Relaxed point defects in CoNiSi4 (P4/mmm)

Each is one defect in a periodic cell, named by the atoms that it adds and removes. Nearby atoms may have rearranged, and its site needn't be the most stable one. Unless it was free, the lattice is the bulk crystal's, which may come from another functional.

One interstitial F atom (Co12FNi12Si48), relaxed in PBEsol with the lattice free:
73
Lattice="7.4926 0.0001 5.3835 7.4926 0.0001 -5.3835 0.0001 11.3757 0" pbc="T T T"
Si 7.495 1.916 -4.105
Si 7.495 5.691 -4.092
Si 7.495 9.467 -4.104
F 7.494 0.002 -2.695
Ni 5.598 1.941 -2.695
Ni 9.39 1.941 -2.695
Ni 5.635 5.691 -2.695
Ni 9.355 5.691 -2.695
Ni 5.598 9.441 -2.695
Ni 9.391 9.441 -2.695
Si 13.103 0.003 -1.35
Si 1.886 0.003 -1.35
Si 5.615 0.003 -1.331
Si 9.374 0.003 -1.331
Si 3.749 1.902 -1.304
Si 7.495 1.916 -1.286
Si 11.24 1.902 -1.304
Si 1.884 3.8 -1.341
Si 5.628 3.805 -1.327
Si 9.362 3.805 -1.327
Si 13.107 3.8 -1.341
Si 3.758 5.691 -1.316
Si 7.495 5.691 -1.299
Si 11.232 5.691 -1.316
Si 1.884 7.582 -1.341
Si 5.628 7.577 -1.327
Si 9.362 7.577 -1.327
Si 13.107 7.582 -1.341
Si 3.749 9.48 -1.304
Si 7.495 9.467 -1.286
Si 11.24 9.48 -1.304
Co 3.748 0.003 -0.003
Co 11.24 0.003 -0.004
Co 3.749 3.803 -0.003
Co 7.495 3.808 0.021
Co 11.241 3.803 -0.003
Co 3.749 7.578 -0.003
Co 7.495 7.574 0.021
Co 11.241 7.579 -0.003
Co 7.494 0.003 0.06
Si 1.882 0.003 1.324
Si 5.611 0.003 1.343
Si 9.378 0.003 1.343
Si 13.107 0.003 1.324
Si 3.748 1.902 1.298
Si 7.495 1.908 1.326
Si 11.242 1.902 1.297
Si 1.869 3.805 1.32
Si 5.614 3.8 1.334
Si 9.376 3.8 1.335
Si 13.121 3.806 1.321
Si 3.739 5.691 1.309
Si 7.495 5.691 1.328
Si 11.251 5.691 1.309
Si 1.869 7.576 1.321
Si 5.614 7.582 1.334
Si 9.376 7.582 1.334
Si 13.12 7.577 1.321
Si 3.748 9.48 1.298
Si 7.495 9.474 1.326
Si 11.242 9.48 1.297
Ni 5.609 1.909 2.688
Ni 9.381 1.908 2.688
Ni 5.608 5.691 2.688
Ni 9.383 5.691 2.688
Ni 5.609 9.473 2.688
Ni 9.381 9.473 2.688
Si 7.495 5.691 4.049
Si 7.495 1.908 4.051
Si 7.495 9.474 4.051
Co 7.494 0.003 5.317
Co 7.495 3.808 5.355
Co 7.495 7.574 5.356
